Relaxed surfaces of Li4Cr2Ti3V3O16 (P1)

Miller indices refer to the conventional cell with roughly a = 5.9 Å, b = 5.9 Å, c = 8.3 Å, alpha = 90.0°, beta = 90.0°, gamma = 90.0°. A slab's termination, or an adsorbate's site, needn't be the most stable one. Unless it was free, the lattice is the bulk crystal's, which may come from another functional.

A (1-10) slab (4 Cr, 8 Li, 32 O, 6 Ti and 6 V atoms), relaxed in r2SCAN+U with the first 26 atoms held:
56
Lattice="8.2555 0 0 0.0565 8.3455 0 0 0 23.0761" pbc="T T F"
O 0.056 2.199 9.088
O 1.939 4.144 9.087
O 6.111 8.305 9.109
Ti 4.093 0.067 9.2
Cr 2.032 2.139 9.226
V 8.205 4.245 9.209
V 6.256 6.325 9.184
O 4.311 6.444 9.2
O 2.15 0.152 9.32
O 4.025 2.027 9.349
O 6.243 4.34 9.335
O 8.082 6.298 9.273
Li 7.185 1.105 10.263
Li 3.085 5.3 10.26
O 4.009 0.191 11.205
O 2.132 2.065 11.211
O 8.116 4.346 11.202
O 6.278 6.207 11.216
Cr 2.01 0.071 11.304
Ti 6.172 4.26 11.34
V 8.267 6.344 11.332
Ti 4.053 2.131 11.372
O 6.05 2.288 11.412
O 4.189 4.134 11.405
O 1.971 6.428 11.422
O 0.076 8.328 11.448
Li 7.856 5.881 6.737
O 8.101 0.178 6.994
O 6.351 2.014 7
O 3.981 4.37 7.047
O 2.166 6.11 7.01
Cr 6.175 0.114 7.218
O 1.897 2.297 7.2
O 0.104 4.135 7.197
V 4.083 6.268 7.23
O 6.123 6.441 7.222
Ti 8.175 2.018 7.258
Ti 2.164 4.215 7.26
O 4.252 8.262 7.312
Li 5.154 3.156 8.005
Li 1.196 7.505 8.042
Li 5.273 7.274 12.451
Li 0.993 3.21 12.566
O 6.041 4.118 13.24
Ti 8.146 0.156 13.298
Cr 6.23 2.141 13.309
O 4.209 2.234 13.291
V 2.081 6.255 13.276
O 1.99 8.338 13.291
V 4.043 4.335 13.358
O 0.244 6.518 13.434
O 6.284 0.212 13.519
O 8.117 1.976 13.555
O 2.196 4.425 13.565
O 3.868 6.308 13.575
Li 3.638 0.485 13.836

A (1-10) slab (4 Cr, 8 Li, 32 O, 6 Ti and 6 V atoms), relaxed in r2SCAN+U with the first 15 atoms held:
56
Lattice="8.2555 0 0 0.0565 8.3455 0 0 0 23.0761" pbc="T T F"
Li 3.638 0.485 6.739
O 8.117 1.976 7.019
O 2.196 4.425 7.01
O 3.868 6.308 7
O 6.284 0.212 7.056
O 0.244 6.518 7.141
V 4.043 4.335 7.217
Ti 8.146 0.156 7.276
Cr 6.23 2.141 7.265
O 4.209 2.234 7.284
O 6.041 4.118 7.335
V 2.081 6.255 7.299
O 1.99 8.338 7.283
Li 0.993 3.21 8.008
Li 5.273 7.274 8.124
O 0.079 8.33 9.14
Cr 2.035 0.086 9.235
Ti 4.054 2.135 9.198
O 6.075 2.277 9.166
O 4.211 4.141 9.187
Ti 6.183 4.286 9.175
O 1.977 6.43 9.168
O 4.024 0.202 9.296
O 2.143 2.072 9.323
V 8.271 6.329 9.258
O 8.133 4.357 9.367
O 6.295 6.212 9.362
Li 7.17 1.099 10.278
Li 3.113 5.296 10.278
O 2.159 0.169 11.219
O 4.031 2.04 11.204
O 6.239 4.335 11.248
Cr 2.038 2.139 11.3
O 8.091 6.296 11.348
Ti 4.076 0.111 11.425
O 0.055 2.189 11.4
O 1.953 4.137 11.369
V 8.158 4.253 11.364
V 6.225 6.302 11.403
O 4.284 6.448 11.354
O 6.119 8.31 11.423
Li 1.18 7.472 12.429
Li 5.177 3.155 12.534
Ti 8.199 2.002 13.239
Ti 2.177 4.219 13.203
Cr 6.204 0.112 13.317
O 1.914 2.302 13.303
O 0.137 4.133 13.334
V 4.097 6.253 13.312
O 4.266 8.272 13.265
O 6.12 6.442 13.365
O 8.125 0.167 13.52
O 6.381 2.01 13.526
O 3.995 4.368 13.464
O 2.189 6.113 13.494
Li 7.905 5.916 13.758

A (1-10) slab with H2O added as an adsorbate (4 Cr, 2 H, 8 Li, 33 O, 6 Ti and 6 V atoms), relaxed in r2SCAN+U with the first 15 atoms held:
59
Lattice="8.2555 0 0 0.0565 8.3455 0 0 0 23.0761" pbc="T T F"
Li 7.856 5.881 6.739
O 8.101 0.178 6.995
O 6.351 2.014 7.001
O 3.981 4.37 7.049
O 2.166 6.11 7.011
Cr 6.175 0.114 7.219
O 1.897 2.297 7.202
O 0.104 4.135 7.199
V 4.083 6.268 7.232
O 6.123 6.441 7.223
Ti 8.175 2.018 7.26
Ti 2.164 4.215 7.261
O 4.252 8.262 7.314
Li 5.154 3.156 8.007
Li 1.196 7.505 8.044
O 0.052 2.196 9.104
O 1.95 4.138 9.114
O 6.123 8.32 9.119
Ti 4.082 0.109 9.151
Cr 2.037 2.147 9.213
V 8.15 4.255 9.163
V 6.232 6.305 9.162
O 8.089 6.301 9.183
O 4.291 6.447 9.2
O 2.159 0.175 9.32
O 4.033 2.047 9.338
O 6.236 4.343 9.313
Li 7.17 1.125 10.235
Li 3.117 5.275 10.23
O 4.032 0.212 11.225
O 2.148 2.078 11.203
O 8.141 4.365 11.166
O 6.297 6.226 11.202
Cr 2.052 0.095 11.297
Ti 4.063 2.148 11.348
V 8.277 6.331 11.251
O 1.994 6.442 11.334
O 6.079 2.277 11.401
O 4.227 4.146 11.356
Ti 6.192 4.304 11.417
O 0.091 8.341 11.351
Li 5.195 7.386 12.436
Li 0.974 3.228 12.454
Ti 8.181 0.165 13.198
V 2.064 6.236 13.191
Cr 6.236 2.132 13.296
O 4.203 2.278 13.271
O 6.046 4.119 13.257
V 4.006 4.316 13.324
O 0.244 6.502 13.334
O 1.971 8.332 13.278
O 6.335 0.209 13.549
O 8.134 1.985 13.468
O 2.157 4.398 13.471
O 3.845 6.239 13.571
Li 3.188 0.978 14.218
H 5.22 0.02 14.877
H 4.158 7.386 15.085
O 4.415 8.283 15.352

A (1-10) slab with H2O added as an adsorbate (4 Cr, 2 H, 8 Li, 33 O, 6 Ti and 6 V atoms), relaxed in r2SCAN+U with the first 15 atoms held:
59
Lattice="8.2555 0 0 0.0565 8.3455 0 0 0 23.0761" pbc="T T F"
Li 3.638 0.485 6.739
O 8.117 1.976 7.019
O 2.196 4.425 7.01
O 3.868 6.308 7
O 6.284 0.212 7.056
O 0.244 6.518 7.141
V 4.043 4.335 7.217
Ti 8.146 0.156 7.276
Cr 6.23 2.141 7.265
O 4.209 2.234 7.284
O 6.041 4.118 7.335
V 2.081 6.255 7.299
O 1.99 8.338 7.283
Li 0.993 3.21 8.008
Li 5.273 7.274 8.124
O 0.078 8.33 9.141
Cr 2.035 0.088 9.235
Ti 4.057 2.131 9.205
O 6.077 2.278 9.166
O 4.212 4.14 9.188
Ti 6.181 4.282 9.172
O 1.976 6.432 9.169
O 4.023 0.198 9.298
O 2.146 2.072 9.323
V 8.271 6.331 9.255
O 8.131 4.36 9.362
O 6.292 6.215 9.364
Li 7.17 1.1 10.277
Li 3.126 5.308 10.28
O 2.16 0.173 11.221
O 4.033 2.036 11.206
O 6.237 4.336 11.246
Cr 2.044 2.147 11.3
Ti 4.073 0.09 11.433
O 0.057 2.195 11.391
O 1.953 4.15 11.352
V 8.152 4.257 11.357
V 6.222 6.307 11.389
O 8.086 6.302 11.352
O 4.297 6.447 11.378
O 6.121 8.315 11.422
Li 1.194 7.485 12.43
Li 5.164 3.156 12.549
Ti 8.206 2.017 13.229
Ti 2.176 4.254 13.185
Cr 6.215 0.122 13.317
O 1.908 2.318 13.304
O 0.127 4.135 13.318
O 6.15 6.447 13.348
O 4.273 8.292 13.278
V 4.148 6.284 13.421
O 8.135 0.176 13.518
O 6.386 2.018 13.539
O 3.984 4.362 13.514
O 2.135 6.108 13.538
Li 7.974 5.96 13.692
O 4.073 6.247 15.591
H 4.118 5.286 15.698
H 3.138 6.471 15.705

A (1-10) slab with H2O added as an adsorbate (4 Cr, 2 H, 8 Li, 33 O, 6 Ti and 6 V atoms), relaxed in r2SCAN+U with the first 15 atoms held:
59
Lattice="8.2555 0 0 0.0565 8.3455 0 0 0 23.0761" pbc="T T F"
Li 7.856 5.881 6.739
O 8.101 0.178 6.995
O 6.351 2.014 7.001
O 3.981 4.37 7.049
O 2.166 6.11 7.011
Cr 6.175 0.114 7.219
O 1.897 2.297 7.202
O 0.104 4.135 7.199
V 4.083 6.268 7.232
O 6.123 6.441 7.223
Ti 8.175 2.018 7.26
Ti 2.164 4.215 7.261
O 4.252 8.262 7.314
Li 5.154 3.156 8.007
Li 1.196 7.505 8.044
O 0.051 2.194 9.103
O 1.952 4.137 9.113
O 6.123 8.316 9.121
Ti 4.086 0.105 9.161
Cr 2.035 2.146 9.206
V 8.154 4.252 9.161
V 6.237 6.297 9.158
O 8.094 6.295 9.17
O 4.292 6.448 9.2
O 2.163 0.177 9.31
O 4.03 2.048 9.338
O 6.24 4.336 9.31
Li 7.165 1.125 10.233
Li 3.125 5.273 10.229
O 2.134 2.088 11.196
O 8.145 4.354 11.166
O 6.308 6.211 11.183
V 8.285 6.322 11.239
Cr 2.037 0.099 11.286
O 4.019 0.225 11.267
Ti 4.036 2.207 11.335
O 1.994 6.441 11.308
O 0.081 8.331 11.338
O 6.074 2.289 11.377
O 4.225 4.158 11.374
Ti 6.203 4.283 11.413
Li 5.265 7.295 12.355
Li 0.988 3.207 12.519
Ti 8.147 0.128 13.19
V 2.093 6.232 13.163
Cr 6.233 2.104 13.272
O 4.212 2.249 13.264
O 6.078 4.11 13.264
O 0.247 6.493 13.318
O 1.977 8.32 13.251
V 4.078 4.307 13.415
O 6.281 0.186 13.458
O 8.119 1.945 13.5
O 2.172 4.43 13.525
O 3.867 6.311 13.538
Li 3.689 0.431 13.654
H 2.981 4.193 15.592
O 3.952 4.21 15.595
H 4.19 5.09 15.911

A (1-10) slab (4 Cr, 8 Li, 32 O, 6 Ti and 6 V atoms), relaxed in r2SCAN+U with the first 15 atoms held:
56
Lattice="8.2555 0 0 0.0565 8.3455 0 0 0 23.0761" pbc="T T F"
Li 7.856 5.881 6.739
O 8.101 0.178 6.995
O 6.351 2.014 7.001
O 3.981 4.37 7.049
O 2.166 6.11 7.011
Cr 6.175 0.114 7.219
O 1.897 2.297 7.202
O 0.104 4.135 7.199
V 4.083 6.268 7.232
O 6.123 6.441 7.223
Ti 8.175 2.018 7.26
Ti 2.164 4.215 7.261
O 4.252 8.262 7.314
Li 5.154 3.156 8.007
Li 1.196 7.505 8.044
O 0.051 2.196 9.103
O 1.951 4.138 9.113
O 6.122 8.317 9.12
Ti 4.082 0.1 9.156
Cr 2.035 2.147 9.208
V 8.154 4.254 9.161
V 6.239 6.298 9.159
O 8.095 6.298 9.173
O 4.292 6.449 9.201
O 2.16 0.177 9.314
O 4.03 2.046 9.339
O 6.242 4.338 9.308
Li 7.168 1.124 10.233
Li 3.117 5.281 10.229
O 2.138 2.09 11.198
O 8.147 4.357 11.168
O 6.307 6.214 11.183
V 8.283 6.329 11.243
Cr 2.033 0.102 11.292
O 4.018 0.222 11.264
Ti 4.045 2.182 11.334
O 1.988 6.446 11.32
O 0.079 8.335 11.346
O 6.075 2.288 11.378
O 4.226 4.158 11.359
Ti 6.211 4.287 11.419
Li 5.26 7.299 12.371
Li 0.987 3.207 12.521
Ti 8.133 0.141 13.199
V 2.077 6.262 13.18
Cr 6.224 2.117 13.274
O 4.205 2.265 13.265
O 6.055 4.116 13.258
V 4.024 4.34 13.331
O 0.237 6.502 13.325
O 1.973 8.329 13.259
O 6.274 0.199 13.461
O 8.111 1.956 13.492
O 2.186 4.434 13.5
O 3.862 6.307 13.51
Li 3.655 0.477 13.721

A (1-10) slab with NH3 added as an adsorbate (4 Cr, 3 H, 8 Li, 1 N, 32 O, 6 Ti and 6 V atoms), relaxed in r2SCAN+U with the first 15 atoms held:
60
Lattice="8.2555 0 0 0.0565 8.3455 0 0 0 23.0761" pbc="T T F"
Li 7.856 5.881 6.739
O 8.101 0.178 6.995
O 6.351 2.014 7.001
O 3.981 4.37 7.049
O 2.166 6.11 7.011
Cr 6.175 0.114 7.219
O 1.897 2.297 7.202
O 0.104 4.135 7.199
V 4.083 6.268 7.232
O 6.123 6.441 7.223
Ti 8.175 2.018 7.26
Ti 2.164 4.215 7.261
O 4.252 8.262 7.314
Li 5.154 3.156 8.007
Li 1.196 7.505 8.044
O 0.049 2.194 9.102
O 1.951 4.138 9.113
O 6.123 8.314 9.12
Ti 4.087 0.11 9.163
Cr 2.033 2.146 9.205
V 8.156 4.252 9.162
V 6.237 6.293 9.153
O 8.093 6.298 9.168
O 4.296 6.448 9.201
O 2.164 0.177 9.307
O 4.027 2.048 9.343
O 6.236 4.337 9.305
Li 7.163 1.124 10.225
Li 3.127 5.275 10.231
O 2.127 2.087 11.196
O 8.144 4.351 11.164
O 6.308 6.205 11.177
V 8.286 6.32 11.236
Cr 2.033 0.097 11.282
O 4.013 0.226 11.274
Ti 4.025 2.215 11.346
O 1.992 6.44 11.301
O 0.078 8.329 11.333
O 6.067 2.286 11.364
O 4.222 4.157 11.379
Ti 6.201 4.279 11.411
Li 5.275 7.281 12.345
Li 0.99 3.202 12.528
Ti 8.154 0.119 13.185
V 2.106 6.228 13.156
O 1.972 8.327 13.248
Cr 6.236 2.089 13.254
O 4.219 2.238 13.274
O 6.09 4.093 13.261
O 0.25 6.491 13.315
V 4.085 4.317 13.434
O 6.281 0.176 13.458
O 8.116 1.938 13.513
O 2.186 4.434 13.497
O 3.872 6.338 13.526
Li 3.714 0.389 13.592
N 4.17 4.263 15.607
H 3.971 5.196 15.95
H 3.463 3.635 15.97
H 5.078 3.987 15.963

A (1-10) slab with NH3 added as an adsorbate (4 Cr, 3 H, 8 Li, 1 N, 32 O, 6 Ti and 6 V atoms), relaxed in r2SCAN+U with the first 15 atoms held:
60
Lattice="8.2555 0 0 0.0565 8.3455 0 0 0 23.0761" pbc="T T F"
Li 3.638 0.485 6.739
O 8.117 1.976 7.019
O 2.196 4.425 7.01
O 3.868 6.308 7
O 6.284 0.212 7.056
O 0.244 6.518 7.141
V 4.043 4.335 7.217
Ti 8.146 0.156 7.276
Cr 6.23 2.141 7.265
O 4.209 2.234 7.284
O 6.041 4.118 7.335
V 2.081 6.255 7.299
O 1.99 8.338 7.283
Li 0.993 3.21 8.008
Li 5.273 7.274 8.124
O 0.078 8.327 9.142
Cr 2.038 0.084 9.238
Ti 4.057 2.131 9.195
O 6.074 2.279 9.166
O 4.209 4.142 9.187
Ti 6.177 4.289 9.173
O 1.976 6.428 9.168
O 4.029 0.203 9.297
O 2.145 2.069 9.323
V 8.271 6.33 9.259
O 8.131 4.357 9.362
O 6.295 6.218 9.365
Li 7.153 1.08 10.282
Li 3.11 5.295 10.271
O 2.171 0.164 11.215
O 4.033 2.039 11.209
O 6.236 4.339 11.242
Cr 2.038 2.123 11.296
V 8.152 4.241 11.35
O 4.285 6.446 11.347
Ti 4.11 0.113 11.431
O 0.051 2.175 11.376
O 1.952 4.126 11.364
V 6.224 6.317 11.404
O 8.09 6.29 11.365
O 6.117 8.308 11.459
Li 1.195 7.501 12.425
Li 5.18 3.162 12.522
Ti 8.175 1.98 13.211
Ti 2.154 4.198 13.194
O 1.898 2.285 13.308
O 0.131 4.123 13.323
V 4.074 6.229 13.299
O 4.222 8.248 13.281
Cr 6.16 0.079 13.446
O 6.104 6.412 13.364
O 8.125 0.16 13.539
O 6.375 2.028 13.539
O 3.977 4.35 13.488
O 2.166 6.096 13.497
Li 7.955 5.958 13.618
N 5.921 0.146 15.555
H 5.147 0.786 15.699
H 6.745 0.538 15.996
H 5.76 7.609 16.002

A (1-10) slab with NH3 added as an adsorbate (4 Cr, 3 H, 8 Li, 1 N, 32 O, 6 Ti and 6 V atoms), relaxed in r2SCAN+U with the first 15 atoms held:
60
Lattice="8.2555 0 0 0.0565 8.3455 0 0 0 23.0761" pbc="T T F"
Li 7.856 5.881 6.739
O 8.101 0.178 6.995
O 6.351 2.014 7.001
O 3.981 4.37 7.049
O 2.166 6.11 7.011
Cr 6.175 0.114 7.219
O 1.897 2.297 7.202
O 0.104 4.135 7.199
V 4.083 6.268 7.232
O 6.123 6.441 7.223
Ti 8.175 2.018 7.26
Ti 2.164 4.215 7.261
O 4.252 8.262 7.314
Li 5.154 3.156 8.007
Li 1.196 7.505 8.044
O 0.052 2.2 9.103
O 1.95 4.14 9.113
O 6.12 8.317 9.122
Ti 4.084 0.091 9.153
Cr 2.039 2.149 9.211
V 8.149 4.256 9.158
V 6.242 6.293 9.163
O 8.099 6.296 9.171
O 4.29 6.448 9.203
O 2.162 0.179 9.309
O 4.037 2.04 9.341
O 6.244 4.332 9.307
Li 7.15 1.143 10.236
Li 3.115 5.283 10.227
O 2.149 2.095 11.193
O 8.149 4.356 11.169
O 6.309 6.207 11.18
V 8.273 6.331 11.239
Cr 2.025 0.115 11.281
O 4.015 0.223 11.286
Ti 4.078 2.179 11.328
O 4.229 4.158 11.346
O 1.979 6.454 11.315
O 0.068 8.344 11.321
O 6.074 2.292 11.416
Ti 6.217 4.259 11.431
Li 5.278 7.286 12.366
Li 0.996 3.196 12.484
Ti 8.106 0.171 13.168
V 2.053 6.291 13.176
O 1.959 8.341 13.249
O 4.171 2.289 13.276
O 6.026 4.167 13.275
V 3.981 4.345 13.308
O 0.218 6.523 13.331
Cr 6.184 2.165 13.409
O 6.265 0.202 13.479
O 8.125 1.97 13.492
O 2.154 4.449 13.505
O 3.837 6.32 13.521
Li 3.685 0.444 13.595
N 6.286 2.344 15.519
H 7.256 2.623 15.636
H 5.693 3.057 15.926
H 6.138 1.467 16.005

A (1-10) slab with NH3 added as an adsorbate (4 Cr, 3 H, 8 Li, 1 N, 32 O, 6 Ti and 6 V atoms), relaxed in r2SCAN+U with the first 15 atoms held:
60
Lattice="8.2555 0 0 0.0565 8.3455 0 0 0 23.0761" pbc="T T F"
Li 3.638 0.485 6.739
O 8.117 1.976 7.019
O 2.196 4.425 7.01
O 3.868 6.308 7
O 6.284 0.212 7.056
O 0.244 6.518 7.141
V 4.043 4.335 7.217
Ti 8.146 0.156 7.276
Cr 6.23 2.141 7.265
O 4.209 2.234 7.284
O 6.041 4.118 7.335
V 2.081 6.255 7.299
O 1.99 8.338 7.283
Li 0.993 3.21 8.008
Li 5.273 7.274 8.124
O 0.079 8.331 9.141
Cr 2.036 0.088 9.233
Ti 4.058 2.13 9.205
O 6.078 2.278 9.165
O 4.212 4.141 9.187
Ti 6.18 4.283 9.172
O 1.976 6.432 9.169
O 4.024 0.199 9.297
O 2.147 2.072 9.322
V 8.271 6.331 9.26
O 8.13 4.36 9.36
O 6.292 6.214 9.366
Li 7.171 1.101 10.271
Li 3.127 5.308 10.282
O 2.163 0.175 11.219
O 4.035 2.037 11.206
O 6.235 4.336 11.246
Cr 2.047 2.149 11.298
O 1.952 4.148 11.346
Ti 4.073 0.089 11.434
O 0.058 2.195 11.386
V 8.154 4.258 11.353
V 6.208 6.302 11.392
O 8.079 6.302 11.356
O 4.298 6.449 11.38
O 6.119 8.314 11.411
Li 1.193 7.493 12.417
Li 5.164 3.164 12.546
Ti 8.211 2.029 13.222
Ti 2.184 4.262 13.18
Cr 6.228 0.13 13.298
O 1.909 2.32 13.304
O 0.122 4.131 13.315
O 4.28 8.306 13.282
O 6.153 6.459 13.359
O 8.14 0.182 13.517
O 6.388 2.021 13.546
O 3.981 4.375 13.5
O 2.117 6.112 13.513
V 4.145 6.295 13.453
Li 8.003 5.974 13.635
N 4.025 6.433 15.617
H 3.024 6.448 15.777
H 4.42 7.274 16.02
H 4.42 5.623 16.082

A (1-10) slab with NH3 added as an adsorbate (4 Cr, 3 H, 8 Li, 1 N, 32 O, 6 Ti and 6 V atoms), relaxed in r2SCAN+U with the first 15 atoms held:
60
Lattice="8.2555 0 0 0.0565 8.3455 0 0 0 23.0761" pbc="T T F"
Li 7.856 5.881 6.739
O 8.101 0.178 6.995
O 6.351 2.014 7.001
O 3.981 4.37 7.049
O 2.166 6.11 7.011
Cr 6.175 0.114 7.219
O 1.897 2.297 7.202
O 0.104 4.135 7.199
V 4.083 6.268 7.232
O 6.123 6.441 7.223
Ti 8.175 2.018 7.26
Ti 2.164 4.215 7.261
O 4.252 8.262 7.314
Li 5.154 3.156 8.007
Li 1.196 7.505 8.044
O 0.052 2.199 9.103
O 1.951 4.14 9.113
O 6.12 8.316 9.122
Ti 4.084 0.094 9.154
Cr 2.039 2.149 9.209
V 8.153 4.256 9.159
V 6.239 6.293 9.162
O 8.097 6.297 9.171
O 4.288 6.448 9.202
O 2.163 0.178 9.309
O 4.037 2.039 9.339
O 6.243 4.334 9.309
Li 7.15 1.144 10.236
Li 3.112 5.284 10.226
O 2.146 2.094 11.191
O 8.149 4.358 11.168
O 6.305 6.208 11.178
V 8.27 6.333 11.238
Cr 2.025 0.113 11.281
O 4.014 0.222 11.286
Ti 4.075 2.18 11.33
O 4.227 4.157 11.344
O 1.977 6.452 11.317
O 0.068 8.344 11.319
O 6.071 2.292 11.414
Ti 6.216 4.259 11.427
Li 5.284 7.283 12.371
Li 1 3.197 12.484
Ti 8.108 0.177 13.167
V 2.05 6.291 13.175
O 1.956 8.343 13.249
O 4.167 2.287 13.273
O 6.024 4.169 13.271
V 3.983 4.351 13.306
O 0.217 6.525 13.332
Cr 6.181 2.166 13.407
O 6.266 0.204 13.48
O 8.119 1.975 13.487
O 2.156 4.451 13.508
O 3.837 6.322 13.519
Li 3.683 0.439 13.591
N 6.258 2.343 15.519
H 7.085 2.911 15.669
H 6.408 1.437 15.946
H 5.467 2.79 15.968

A (1-10) slab with NH3 added as an adsorbate (4 Cr, 3 H, 8 Li, 1 N, 32 O, 6 Ti and 6 V atoms), relaxed in r2SCAN+U with the first 15 atoms held:
60
Lattice="8.2555 0 0 0.0565 8.3455 0 0 0 23.0761" pbc="T T F"
Li 3.638 0.485 6.739
O 8.117 1.976 7.019
O 2.196 4.425 7.01
O 3.868 6.308 7
O 6.284 0.212 7.056
O 0.244 6.518 7.141
V 4.043 4.335 7.217
Ti 8.146 0.156 7.276
Cr 6.23 2.141 7.265
O 4.209 2.234 7.284
O 6.041 4.118 7.335
V 2.081 6.255 7.299
O 1.99 8.338 7.283
Li 0.993 3.21 8.008
Li 5.273 7.274 8.124
O 0.079 8.333 9.146
Cr 2.034 0.088 9.238
Ti 4.063 2.146 9.185
O 6.069 2.274 9.166
O 4.21 4.142 9.187
Ti 6.193 4.305 9.175
O 1.985 6.433 9.169
O 4.025 0.206 9.313
O 2.143 2.075 9.326
O 6.305 6.216 9.329
V 8.279 6.335 9.288
O 8.145 4.355 9.36
Li 7.141 1.071 10.29
Li 3.095 5.283 10.251
O 2.151 0.175 11.219
O 4.023 2.054 11.21
O 6.247 4.336 11.233
Cr 2.03 2.125 11.289
V 8.177 4.244 11.342
Ti 4.094 0.149 11.422
O 0.049 2.166 11.393
O 1.976 4.132 11.389
V 6.208 6.312 11.372
O 8.143 6.271 11.393
O 4.184 6.441 11.393
O 6.085 8.308 11.476
Li 1.14 7.488 12.408
Li 5.199 3.175 12.459
Ti 8.157 1.98 13.222
Ti 2.172 4.153 13.207
V 4.065 6.229 13.232
O 1.916 2.287 13.317
O 4.187 8.257 13.272
O 0.165 4.142 13.356
O 4.003 4.346 13.431
Cr 6.112 0.091 13.464
O 6.36 2.048 13.517
O 5.96 6.421 13.479
O 8.091 0.168 13.561
Li 7.778 5.894 13.609
O 2.299 6.137 13.583
N 5.882 0.255 15.566
H 5.638 1.235 15.667
H 5.189 8.035 15.945
H 6.733 0.074 16.086

A (1-10) slab (4 Cr, 8 Li, 32 O, 6 Ti and 6 V atoms), relaxed in r2SCAN+U with the first 15 atoms held:
56
Lattice="8.2555 0 0 0.0565 8.3455 0 0 0 23.0761" pbc="T T F"
Li 3.638 0.485 6.739
O 8.117 1.976 7.019
O 2.196 4.425 7.01
O 3.868 6.308 7
O 6.284 0.212 7.056
O 0.244 6.518 7.141
V 4.043 4.335 7.217
Ti 8.146 0.156 7.276
Cr 6.23 2.141 7.265
O 4.209 2.234 7.284
O 6.041 4.118 7.335
V 2.081 6.255 7.299
O 1.99 8.338 7.283
Li 0.993 3.21 8.008
Li 5.273 7.274 8.124
O 0.079 8.334 9.144
Cr 2.031 0.089 9.235
Ti 4.061 2.151 9.186
O 6.069 2.272 9.166
O 4.21 4.14 9.189
Ti 6.198 4.301 9.177
O 1.986 6.435 9.169
O 4.021 0.203 9.313
O 2.14 2.076 9.327
O 6.304 6.211 9.326
V 8.279 6.333 9.28
O 8.146 4.353 9.363
Li 7.159 1.091 10.284
Li 3.101 5.285 10.259
O 2.139 0.176 11.225
O 4.021 2.051 11.206
O 6.252 4.333 11.24
Cr 2.03 2.137 11.294
Ti 4.059 0.141 11.411
O 0.052 2.182 11.416
O 1.982 4.14 11.397
V 8.187 4.257 11.352
V 6.22 6.3 11.372
O 8.149 6.275 11.364
O 4.189 6.443 11.404
O 6.092 8.308 11.441
Li 1.12 7.459 12.421
Li 5.197 3.166 12.471
Ti 8.174 2.002 13.249
Ti 2.197 4.163 13.218
V 4.072 6.26 13.25
Cr 6.16 0.114 13.337
O 1.931 2.298 13.313
O 4.231 8.282 13.256
O 0.172 4.145 13.371
O 4.019 4.367 13.41
O 8.094 0.178 13.543
O 6.364 2.024 13.512
O 5.978 6.454 13.483
O 2.317 6.154 13.583
Li 7.701 5.806 13.802
